Relaxed crystal structures

LaCu5Sn (Pnma), relaxed in r2SCAN:
{"group": "Pnma", "cell": {"a": 8.346, "b": 5.074, "c": 10.641}, "sites": [["La", "4c", 0.2442, 0.25, 0.0589], ["Cu", "4c", 0.0798, 0.25, 0.5164], ["Cu", "4c", 0.1774, 0.25, 0.7444], ["Cu", "4c", 0.4339, 0.25, 0.6083], ["Cu", "8d", 0.0704, 0.5011, 0.3124], ["Sn", "4c", 0.3595, 0.25, 0.3608]]}

La4Sn3 (I-43d), relaxed in r2SCAN:
{"group": "I-43d", "cell": {"a": 9.85}, "sites": [["La", "16c", 0.0689, 0.0689, 0.0689], ["Sn", "12a", 0.375, 0, 0.25]]}

La32Sn23 (I-4), relaxed in r2SCAN:
{"group": "I-4", "cell": {"a": 13.883, "c": 19.693}, "sites": [["La", "8g", 0.9453, 0.8704, 0.8426], ["La", "8g", 0.9457, 0.8746, 0.3464], ["La", "8g", 0.446, 0.8754, 0.0973], ["La", "8g", 0.4435, 0.8741, 0.5977], ["La", "8g", 0.1957, 0.8753, 0.9749], ["La", "8g", 0.194, 0.8743, 0.4734], ["La", "8g", 0.6949, 0.8752, 0.2216], ["La", "8g", 0.6929, 0.8728, 0.7215], ["Sn", "8g", 0.061, 0.6914, 0.9385], ["Sn", "8g", 0.0647, 0.686, 0.4378], ["Sn", "8g", 0.5627, 0.6881, 0.1859], ["Sn", "8g", 0.5607, 0.6845, 0.6848], ["Sn", "8g", 0.2497, 0.2517, 0.874], ["Sn", "2b", 0, 0, 0.5], ["Sn", "2c", 0, 0.5, 0.25], ["Sn", "2d", 0, 0.5, 0.75]]}

La5Sn4 (Pnma), relaxed in r2SCAN:
{"group": "Pnma", "cell": {"a": 8.574, "b": 16.367, "c": 8.649}, "sites": [["La", "4c", 0.2821, 0.25, 0.0032], ["La", "8d", 0.1105, 0.1154, 0.338], ["La", "8d", 0.9628, 0.1029, 0.8222], ["Sn", "4c", 0.9082, 0.25, 0.1138], ["Sn", "4c", 0.1631, 0.25, 0.635], ["Sn", "8d", 0.2272, 0.955, 0.5262]]}

La5Sn3 (P63/mcm), relaxed in r2SCAN:
{"group": "P6_3/mcm", "cell": {"a": 9.625, "c": 6.935}, "sites": [["La", "4d", "1/3", "2/3", 0], ["La", "6g", 0.2618, 0, 0.25], ["Sn", "6g", 0.6167, 0, 0.25]]}

LaSn (Pnma), relaxed in r2SCAN:
{"group": "Pnma", "cell": {"a": 8.971, "b": 4.438, "c": 6.472}, "sites": [["La", "4c", 0.1821, 0.25, 0.1194], ["Sn", "4c", 0.0405, 0.25, 0.6467]]}

LaSn (Cmcm), relaxed in r2SCAN:
{"group": "Cmcm", "cell": {"a": 4.825, "b": 14.626, "c": 7.298}, "sites": [["La", "4c", 0, 0.4546, 0.25], ["La", "4c", 0, 0.7238, 0.25], ["Sn", "8f", 0, 0.1033, 0.0449]]}

LaSn (I41/amd), relaxed in r2SCAN:
{"group": "I4_1/amd", "origin": 2, "cell": {"a": 4.636, "c": 24.09}, "sites": [["La", "8e", 0, 0.25, 0.1818], ["Sn", "8e", 0, 0.25, 0.0436]]}
